Relaxed surfaces of La2Pt3CuSi4 (P-4m2)

Miller indices refer to the conventional cell with roughly a = 4.3 Å, c = 9.9 Å. A slab's termination, or an adsorbate's site, needn't be the most stable one. Unless it was free, the lattice is the bulk crystal's, which may come from another functional.

A (112) slab (4 Cu, 8 La, 12 Pt and 16 Si atoms), relaxed in r2SCAN:
40
Lattice="6.042 0 0 0 11.596 0 0 0 24.7173" pbc="T T F"
Si 1.505 10.277 8.1
Pt 1.519 4.222 8.161
Si 3.274 2.607 8.398
Si 5.792 2.605 8.404
La 4.563 5.635 8.494
La 4.511 11.241 8.491
Pt 0.19 8.415 8.77
Cu 2.832 8.436 8.814
Pt 1.494 0.907 8.985
Si 1.514 6.417 9.097
Si 4.537 8.722 10.449
Pt 4.524 2.907 10.479
Si 0.048 1.103 10.964
Si 2.955 1.107 10.966
La 1.508 3.951 11.09
Cu 0.043 6.83 11.086
Pt 2.993 6.834 11.077
La 1.503 9.826 11.214
Si 4.551 5.011 11.67
Pt 4.519 10.943 11.723
Pt 1.498 1.23 12.994
Si 1.53 7.162 13.048
La 4.524 2.347 13.504
Cu 3.064 5.344 13.631
Pt 6.014 5.34 13.64
La 4.529 8.223 13.627
Si 3.069 11.07 13.753
Si 5.976 11.066 13.751
Pt 1.503 9.266 14.238
Si 1.516 3.451 14.268
Si 4.535 5.756 15.621
Pt 4.515 11.267 15.732
Cu 5.853 3.737 15.903
Pt 3.211 3.758 15.947
La 1.49 0.932 16.226
La 1.542 6.539 16.224
Si 0.253 9.566 16.319
Si 2.771 9.568 16.313
Si 4.526 1.897 16.618
Pt 4.54 7.952 16.556

A (103) slab (4 Cu, 8 La, 12 Pt and 16 Si atoms), relaxed in r2SCAN with the first 20 atoms held:
40
Lattice="4.2724 0 0 0 16.1938 0 0 0 24.7793" pbc="T T F"
Si 0 3.025 10.431
Cu 2.136 11.122 10.431
Si 2.136 8.653 10.729
Pt 0 0.609 10.798
La 0 6.223 11.078
La 2.136 14.329 11.09
Pt 2.136 3.75 11.371
Si 0 11.9 11.439
Si 2.136 1.334 11.737
Pt 0 9.431 11.737
Cu 2.136 7.74 13.042
Si 0 15.837 13.042
Si 2.136 5.271 13.34
Pt 0 13.421 13.409
La 0 2.842 13.69
La 2.136 10.947 13.701
Pt 2.136 0.368 13.982
Si 0 8.518 14.05
Pt 0 6.049 14.348
Si 2.136 14.146 14.348
Si 0 6.515 7.89
Cu 2.136 14.429 8.169
Pt 0 4.108 8.291
Si 2.136 12.03 8.306
La 2.136 1.571 8.533
La 0 9.655 8.506
Pt 2.136 7.221 8.741
Si 0 15.331 8.793
Si 2.136 4.774 9.039
Pt 0 12.891 9.03
Si 0 12.328 15.716
Si 2.136 1.686 16.083
Pt 0 9.878 16.051
La 2.136 7.406 16.265
La 0 15.497 16.256
Si 0 5.002 16.512
Pt 2.136 12.971 16.468
Pt 0 2.574 16.622
Cu 2.136 4.079 16.578
Si 2.136 10.56 16.879

A (100) slab (3 Cu, 6 La, 9 Pt and 12 Si atoms), relaxed in r2SCAN with the first 10 atoms held:
30
Lattice="4.2724 0 0 0 9.8975 0 0 0 26.3209" pbc="T T F"
Pt 0 0 12.092
La 2.136 2.481 12.092
Si 0 4.949 12.092
Pt 2.136 6.136 12.092
Si 2.136 8.624 12.092
Cu 2.136 0 14.229
Si 0 1.273 14.229
Pt 0 3.762 14.229
Si 2.136 4.949 14.229
La 0 7.416 14.229
Si 0 4.969 7.697
Pt 2.136 6.189 7.84
La 2.136 2.465 7.853
Si 2.136 8.744 7.852
Pt 0 9.819 8.127
Pt 0 3.788 9.907
Si 2.136 4.96 9.912
La 0 7.407 9.94
Cu 2.136 0.053 10.015
Si 0 1.346 10.04
Si 2.136 8.563 16.288
Pt 0 9.869 16.334
La 2.136 2.52 16.35
Si 0 4.944 16.391
Pt 2.136 6.111 16.414
Cu 2.136 0.138 18.171
Si 0 1.259 18.414
Pt 0 3.744 18.47
La 0 7.337 18.458
Si 2.136 4.92 18.645

A (101) slab (3 Cu, 6 La, 9 Pt and 12 Si atoms), relaxed in r2SCAN with the first 12 atoms held:
30
Lattice="4.2724 0 0 0 10.7802 0 0 0 27.402" pbc="T T F"
La 2.136 0.585 11.743
La 0 5.962 11.737
Si 0 2.85 12.72
Cu 2.136 8.24 12.72
Pt 2.136 3.94 13.191
Si 0 9.409 13.225
Pt 0 0.914 14.211
Si 2.136 6.225 14.177
Si 2.136 2.004 14.682
Pt 0 7.394 14.682
La 0 4.269 15.659
La 2.136 9.672 15.665
La 2.136 2.389 8.017
Si 0 4.64 8.677
Cu 2.136 10.016 9.179
Si 0 0.356 9.25
Pt 2.136 5.641 9.288
Pt 0 2.663 10.272
Si 2.136 7.887 10.341
Pt 0 9.084 10.657
Si 2.136 3.743 10.77
Si 0 1.116 16.637
Cu 2.136 6.57 16.721
Pt 2.136 2.217 17.136
Si 0 7.748 17.126
Pt 0 9.988 18.104
Si 2.136 4.504 18.169
Pt 0 5.606 18.23
Si 2.136 0.214 18.706
La 0 2.406 19.415

A (302) slab (8 Cu, 16 La, 24 Pt and 32 Si atoms), relaxed in r2SCAN with the first 32 atoms held:
80
Lattice="4.2724 0 0 0 30.8975 0 0 0 28.6376" pbc="T T F"
Si 0 10.144 12.276
Si 2.136 17.799 12.256
Si 0 3.574 12.608
Pt 0 19.023 12.608
La 0 26.741 12.606
Pt 2.136 4.715 12.936
Pt 0 12.536 12.964
Si 2.136 13.676 13.292
La 2.136 21.408 13.294
Cu 2.136 29.125 13.292
Si 2.136 7.106 13.625
Si 0 30.349 13.644
Pt 0 8.33 13.977
La 0 16.048 13.975
Si 0 23.779 13.977
Pt 0 1.843 14.333
Pt 2.136 24.919 14.305
Si 2.136 2.983 14.661
La 2.136 10.715 14.663
Cu 2.136 18.432 14.661
Si 0 19.656 15.013
Si 2.136 27.311 14.993
La 0 5.355 15.343
Si 0 13.086 15.345
Pt 0 28.534 15.345
Pt 2.136 14.226 15.673
Pt 0 22.047 15.701
La 2.136 0.022 16.031
Cu 2.136 7.739 16.03
Si 2.136 23.188 16.03
Si 0 8.963 16.382
Si 2.136 16.618 16.362
La 2.136 2.57 8.007
Si 0 4.879 8.386
Pt 2.136 5.979 8.88
La 2.136 22.709 9.378
Si 0 0.685 9.508
Si 2.136 8.404 9.515
Cu 2.136 30.469 9.574
Si 0 25.039 9.743
Pt 0 9.338 10.047
Pt 0 3.097 10.207
Pt 2.136 26.115 10.214
Si 2.136 4.231 10.554
La 2.136 11.85 10.588
Cu 2.136 19.757 10.907
Si 0 20.868 10.886
Si 2.136 28.485 10.977
Pt 0 29.713 11.144
La 0 6.542 11.234
Si 0 14.276 11.154
Pt 2.136 15.38 11.6
Pt 0 23.289 11.574
Si 2.136 24.423 11.925
La 2.136 1.241 11.972
Cu 2.136 8.95 11.978
Si 0 2.351 16.716
Pt 0 17.83 16.684
La 0 25.524 16.687
Pt 0 11.355 17.024
Pt 2.136 3.503 17.07
La 2.136 20.264 17.39
Si 2.136 12.447 17.484
Cu 2.136 27.965 17.467
Pt 0 7.001 17.739
Si 0 29.187 17.723
Si 2.136 5.899 17.795
La 0 14.803 18.007
Si 0 22.558 18.087
Pt 0 0.641 18.41
Pt 2.136 23.703 18.438
Cu 2.136 17.474 18.57
Si 2.136 1.717 18.882
Si 0 18.464 19.069
Pt 0 27.193 19.079
Si 2.136 26.098 19.152
La 0 3.985 19.307
Pt 0 20.838 19.762
Si 2.136 21.904 20.255
La 0 24.167 20.677

A (102) slab (4 Cu, 8 La, 12 Pt and 16 Si atoms), relaxed in r2SCAN with the first 13 atoms held:
40
Lattice="4.2724 0 0 0 13.0757 0 0 0 28.5757" pbc="T T F"
Si 0 0.954 12.671
La 0 4.218 12.666
Pt 0 7.492 12.671
Pt 2.136 1.852 13.446
Pt 0 11.735 13.512
Cu 2.136 6.096 14.288
La 2.136 9.37 14.292
Si 2.136 12.634 14.288
Si 2.136 3.736 15.073
Si 0 7.06 15.12
La 0 1.426 15.9
Pt 0 4.7 15.905
Si 0 11.238 15.905
La 2.136 1.997 8.028
Cu 2.136 11.75 8.228
Si 0 12.771 8.602
Si 2.136 9.415 9.005
Si 0 3.859 9.331
Pt 0 10.439 9.297
La 0 7.089 9.525
Pt 2.136 4.673 10.143
Pt 0 1.519 10.29
Si 2.136 2.4 11.069
La 2.136 12.179 11.123
Cu 2.136 8.767 11.301
Si 2.136 6.452 11.827
Si 0 9.845 11.828
Pt 2.136 12.158 16.714
Pt 0 8.925 16.815
La 2.136 6.571 17.427
Si 2.136 9.862 17.516
Cu 2.136 3.287 17.554
Si 2.136 0.968 18.333
Si 0 4.272 18.298
Pt 0 1.952 18.805
La 0 11.631 19.106
Si 0 8.349 19.247
Pt 2.136 9.152 19.819
Pt 0 6.023 19.924
Si 2.136 6.841 20.613

A (213) slab (7 Cu, 14 La, 21 Pt and 28 Si atoms), relaxed in r2SCAN with the first 28 atoms held:
70
Lattice="9.5533 0 0 -1.9107 11.4375 0 0 0 27.2067" pbc="T T F"
Si 2.866 1.771 11.348
Pt 1.911 7.564 11.305
Cu 0.955 3.351 11.537
Si 0 9.07 11.537
Pt 3.821 3.83 12.363
Si 2.866 9.549 12.363
Si 1.911 5.411 12.552
Pt 0.955 11.055 12.595
La 5.732 1.204 12.78
La 4.777 6.935 12.773
Si 8.598 2.728 13.001
Pt 7.643 8.522 12.958
Cu 6.687 4.309 13.19
Si 5.732 10.028 13.19
Pt 0 4.788 14.017
Si -0.955 10.506 14.017
Pt 8.598 0.575 14.249
Si 7.643 6.368 14.205
La 1.911 2.162 14.434
La 0.955 7.893 14.427
Pt 3.821 9.479 14.611
Si 4.777 3.686 14.655
Cu 2.866 5.266 14.843
Si 1.911 10.985 14.843
Si 6.687 0.027 15.67
Pt 5.732 5.745 15.67
Pt 4.777 1.532 15.902
Si 3.821 7.326 15.859
La 5.785 9.744 7.984
Si -1.061 11.315 8.207
Pt -0.154 5.741 8.376
Si 7.479 7.168 8.387
Cu 8.645 1.411 8.607
Si 1.075 7.668 9.03
Pt -0.855 9.161 9.239
Pt 1.65 1.873 9.262
Si -0.07 3.548 9.325
La 2.847 4.884 9.497
La 1.904 10.793 9.503
Si 3.66 8.085 9.626
Si 6.646 0.78 9.678
Pt 5.587 6.628 9.702
Cu 4.92 2.377 10.208
Pt 7.557 2.874 10.666
Si 6.763 8.564 10.665
Si 5.731 4.53 10.918
Pt 4.778 10.016 10.91
La -0.959 5.958 11.183
La -0.034 0.242 11.251
La 7.63 3.129 16.028
La 6.737 8.868 15.968
Si 0.969 4.558 16.278
Pt 0.01 10.497 16.315
Si -0.074 0.531 16.543
Cu -0.9 6.225 16.55
Pt 1.775 6.705 17.023
Pt 1.092 2.471 17.495
Si 3.024 1.01 17.567
Si 0.016 8.306 17.57
La 3.74 4.231 17.705
La 2.885 9.76 17.701
Si 6.708 5.554 17.943
Cu 5.006 7.264 17.918
Pt 5.632 11.418 17.983
Si 5.564 1.442 18.185
Pt 7.537 7.691 18.646
Si 8.767 1.966 18.842
Pt 6.81 3.349 18.819
Si 5.815 9.255 18.975
La -0.992 10.862 19.24

A (101) slab (3 Cu, 6 La, 9 Pt and 12 Si atoms), relaxed in r2SCAN with the first 10 atoms held:
30
Lattice="4.2724 0 0 0 10.7802 0 0 0 26.4298" pbc="T T F"
Si 0 2.85 11.743
Cu 2.136 8.24 11.743
Pt 2.136 3.94 12.213
Si 0 9.409 12.247
Pt 0 0.914 13.233
Si 2.136 6.225 13.199
Si 2.136 2.004 13.704
Pt 0 7.394 13.704
La 0 4.269 14.682
La 2.136 9.672 14.687
Si 0 4.594 7.941
Pt 2.136 5.679 8.344
Cu 2.136 9.998 8.284
Si 0 0.353 8.463
Pt 0 2.609 9.303
Si 2.136 7.884 9.395
Si 2.136 3.695 9.696
Pt 0 9.074 9.772
La 2.136 0.628 10.817
La 0 5.986 10.815
Cu 2.136 6.575 15.623
Si 0 1.106 15.679
Si 0 7.777 16.13
Pt 2.136 2.231 16.169
Si 2.136 4.538 17.216
Pt 0 9.965 17.263
Pt 0 5.682 17.383
Si 2.136 0.254 17.761
La 2.136 7.841 18.328
La 0 2.453 18.426

A (301) slab (8 Cu, 16 La, 24 Pt and 32 Si atoms), relaxed in r2SCAN with the first 32 atoms held:
80
Lattice="4.2724 0 0 0 29.9983 0 0 0 28.3244" pbc="T T F"
La 2.136 1.848 12.049
La 0 16.833 12.047
Si 0 4.29 12.4
Cu 2.136 19.289 12.4
Pt 2.136 5.465 12.569
Si 0 20.549 12.582
Si 2.136 7.928 12.924
Pt 0 23.013 12.936
Pt 0 9.188 13.105
Si 2.136 24.187 13.105
La 2.136 11.644 13.458
La 0 26.629 13.456
Si 0 14.086 13.81
Cu 2.136 29.086 13.81
Si 0 0.348 13.991
Pt 2.136 15.261 13.979
Pt 0 2.811 14.346
Si 2.136 17.724 14.333
Si 2.136 3.986 14.515
Pt 0 18.985 14.515
La 0 6.428 14.866
La 2.136 21.441 14.868
Cu 2.136 8.884 15.219
Si 0 23.883 15.219
Si 0 10.144 15.401
Pt 2.136 25.058 15.388
Si 2.136 27.521 15.743
Pt 0 12.607 15.755
Si 2.136 13.782 15.924
Pt 0 28.781 15.924
La 2.136 1.239 16.278
La 0 16.224 16.276
La 2.136 2.657 7.982
Si 0 5.01 8.057
Pt 2.136 6.169 8.396
Si 2.136 8.678 8.725
Pt 0 9.69 9.158
La 2.136 12.231 9.261
Si 0 14.724 9.455
Si 0 0.988 9.715
Pt 2.136 15.909 9.761
Cu 2.136 29.877 9.926
Pt 0 3.477 10.088
Si 2.136 18.41 10.086
Si 2.136 4.654 10.281
Pt 0 19.424 10.491
La 0 7.054 10.629
La 2.136 22.002 10.674
Si 0 24.477 10.905
Cu 2.136 9.55 11.066
Pt 2.136 25.628 11.193
Si 0 10.814 11.264
Pt 0 13.251 11.482
Si 2.136 28.11 11.604
Pt 0 29.345 11.592
Si 2.136 14.412 11.65
Si 0 3.657 16.657
Cu 2.136 18.73 16.725
Pt 2.136 4.821 16.844
Si 0 19.97 16.777
Si 2.136 7.267 17.073
Pt 0 22.414 17.123
Pt 0 8.549 17.293
Si 2.136 23.553 17.431
La 0 25.943 17.622
La 2.136 11.062 17.67
Cu 2.136 28.677 17.818
Si 0 13.457 18.04
Pt 2.136 14.639 18.235
Si 0 29.737 18.19
Pt 0 18.192 18.409
Pt 0 2.189 18.555
Si 2.136 17.109 18.658
Si 2.136 3.322 18.881
La 0 5.744 19.042
Cu 2.136 8.447 19.15
Si 0 9.513 19.549
Pt 0 11.966 19.922
Si 2.136 13.093 20.269
La 0 15.399 20.399

A (301) slab (8 Cu, 16 La, 24 Pt and 32 Si atoms), relaxed in r2SCAN with the first 32 atoms held:
80
Lattice="4.2724 0 0 0 29.9983 0 0 0 26.5655" pbc="T T F"
Si 2.136 7.928 11.163
Pt 0 23.013 11.175
Pt 0 9.188 11.344
Si 2.136 24.187 11.344
La 2.136 11.644 11.697
La 0 26.629 11.695
Si 0 14.086 12.049
Cu 2.136 29.086 12.049
Si 0 0.348 12.23
Pt 2.136 15.261 12.218
Pt 0 2.811 12.585
Si 2.136 17.724 12.572
Si 2.136 3.986 12.754
Pt 0 18.985 12.754
La 0 6.428 13.105
La 2.136 21.441 13.107
Cu 2.136 8.884 13.458
Si 0 23.883 13.458
Si 0 10.144 13.64
Pt 2.136 25.058 13.627
Pt 0 12.607 13.994
Si 2.136 27.521 13.982
Si 2.136 13.782 14.163
Pt 0 28.781 14.163
La 2.136 1.239 14.517
La 0 16.224 14.515
Si 0 3.681 14.868
Cu 2.136 18.68 14.868
Pt 2.136 4.856 15.037
Si 0 19.941 15.049
Si 2.136 7.319 15.391
Pt 0 22.404 15.404
Si 0 14.86 7.951
Pt 2.136 16.063 8.078
Si 0 0.999 8.17
Cu 2.136 29.864 8.276
Pt 0 3.45 8.419
Si 2.136 4.621 8.418
Si 2.136 18.529 8.39
Pt 0 19.526 8.827
La 0 6.976 8.905
La 2.136 22.012 8.904
Si 0 24.475 9.137
Pt 2.136 25.614 9.423
Cu 2.136 9.629 9.519
Si 0 10.794 9.46
Pt 0 13.219 9.725
Si 2.136 14.381 9.838
Si 2.136 28.071 9.872
Pt 0 29.348 9.935
La 2.136 1.905 10.32
La 0 16.887 10.34
Si 0 4.325 10.634
Cu 2.136 19.341 10.714
Pt 2.136 5.48 10.783
Si 0 20.608 10.933
Pt 0 8.572 15.532
Si 2.136 23.564 15.594
La 2.136 11.069 15.915
La 0 26.014 15.914
Cu 2.136 28.522 16.189
Si 0 13.481 16.271
Si 0 29.803 16.364
Pt 2.136 14.659 16.489
Pt 0 18.286 16.783
Pt 0 2.205 16.909
Si 2.136 17.162 16.908
Si 2.136 3.371 17.082
La 0 5.75 17.266
La 2.136 20.823 17.281
Cu 2.136 8.477 17.456
Si 0 9.546 17.81
Si 0 23.276 17.761
Pt 2.136 24.498 17.815
Pt 0 28.104 18.084
Pt 0 11.995 18.159
Si 2.136 26.992 18.2
La 2.136 0.42 18.497
Si 2.136 13.108 18.528
La 0 15.441 18.622

A (201) slab (5 Cu, 10 La, 15 Pt and 20 Si atoms), relaxed in r2SCAN with the first 22 atoms held:
50
Lattice="4.2724 0 0 0 20.2508 0 0 0 27.1216" pbc="T T F"
Cu 2.136 9.224 11.473
Pt 0 19.349 11.473
Si 0 10.469 11.741
La 2.136 1.524 11.996
Pt 0 12.901 12.266
Si 0 3.936 12.517
Si 2.136 14.061 12.517
Pt 2.136 5.096 12.767
La 0 16.473 13.037
Si 2.136 7.529 13.292
Pt 0 8.773 13.561
Cu 2.136 18.899 13.561
Si 0 20.143 13.829
La 2.136 11.199 14.084
Pt 0 2.325 14.354
Si 2.136 3.485 14.605
Si 0 13.611 14.605
Pt 2.136 14.771 14.855
La 0 5.897 15.125
Si 2.136 17.203 15.38
Cu 2.136 8.323 15.649
Pt 0 18.448 15.649
La 2.136 2.579 8.007
Si 0 4.922 8.212
Pt 2.136 6.053 8.625
Si 2.136 8.521 9.092
Si 0 0.811 9.639
Pt 0 9.497 9.574
Cu 2.136 19.936 9.764
La 2.136 12.051 9.941
Pt 0 3.277 10.153
Si 0 14.509 10.343
Si 2.136 4.434 10.425
Pt 2.136 15.637 10.715
La 0 6.79 10.937
Si 2.136 18.076 11.304
Si 0 9.602 15.88
La 2.136 0.674 16.163
Pt 0 12.01 16.399
Si 0 3.022 16.696
Si 2.136 13.124 16.79
Pt 2.136 4.188 16.97
La 0 15.497 17.139
Pt 0 7.732 17.381
Si 2.136 6.63 17.528
Cu 2.136 18.238 17.517
Si 0 19.269 17.961
Pt 0 1.432 18.491
Si 2.136 2.523 18.91
La 0 4.813 19.174

A (111) slab (8 Cu, 16 La, 24 Pt and 32 Si atoms), relaxed in r2SCAN:
80
Lattice="6.042 0 0 0 20.6966 0 0 0 27.1977" pbc="T T F"
Si 3.314 3.565 7.883
Si 5.735 3.562 7.863
Si 4.545 10.191 8.376
Si 1.518 20.471 8.388
La 4.514 0.721 8.451
La 1.496 11.304 8.628
Pt 1.498 2.163 8.681
Pt 4.53 12.441 8.968
Pt 4.546 4.723 9.647
Pt 3.194 8.668 9.634
Cu 5.868 8.703 9.635
Pt 0.166 18.905 9.573
Cu 2.845 18.945 9.601
La 1.542 5.853 9.826
Pt 1.516 14.896 9.764
La 4.554 16.15 9.974
Si 0.007 2.971 10.48
Si 3.014 2.974 10.475
Si 4.545 6.91 10.527
Si 1.513 17.153 10.475
Si 3.059 13.311 10.612
Si 6.004 13.308 10.619
Si 4.53 19.662 11.115
Si 1.496 9.366 11.167
La 1.501 0.229 11.533
Pt 4.522 1.432 11.641
La 4.519 10.56 11.657
Pt 1.504 11.78 11.791
Cu 0.011 18.015 12.24
Pt 3.018 18.014 12.226
Pt 1.515 3.588 12.302
Pt 0.015 7.708 12.264
Cu 3 7.698 12.285
Pt 4.532 13.98 12.45
La 4.534 4.794 12.819
La 1.514 15.176 12.925
Si 1.519 5.963 13.114
Si 4.543 16.334 13.191
Si 3.053 2.069 13.549
Si 6.009 2.07 13.547
Si 0.032 12.454 13.649
Si 2.988 12.453 13.651
Si 1.522 18.885 14.006
Si 4.54 8.56 14.084
La 4.535 20.044 14.273
La 1.513 9.729 14.378
Pt 1.511 0.543 14.748
Pt 3.036 6.815 14.934
Cu 6.021 6.825 14.913
Pt 4.536 10.935 14.895
Cu 3.032 17.204 14.957
Pt 6.039 17.206 14.972
Pt 4.525 2.743 15.407
La 1.497 3.963 15.541
Pt 1.501 13.091 15.557
La 4.522 14.294 15.665
Si 4.517 5.157 16.031
Si 1.509 15.558 16.082
Si 0.038 1.212 16.585
Si 2.983 1.214 16.578
Si 1.524 7.613 16.671
Si 6.035 11.549 16.723
Si 3.028 11.552 16.717
Si 4.534 18.067 16.723
La 1.533 19.069 17.224
La 4.564 8.67 17.372
Pt 4.537 20.324 17.434
Cu 2.847 5.82 17.562
Pt 0.173 5.855 17.564
Pt 1.525 9.8 17.551
Pt 3.187 16.314 17.625
Cu 5.866 16.275 17.596
Pt 1.509 2.082 18.229
Pt 4.519 12.36 18.517
La 4.517 3.219 18.57
La 1.493 13.802 18.746
Si 1.524 4.332 18.822
Si 4.539 14.749 18.809
Si 0.293 10.958 19.315
Si 2.714 10.961 19.334
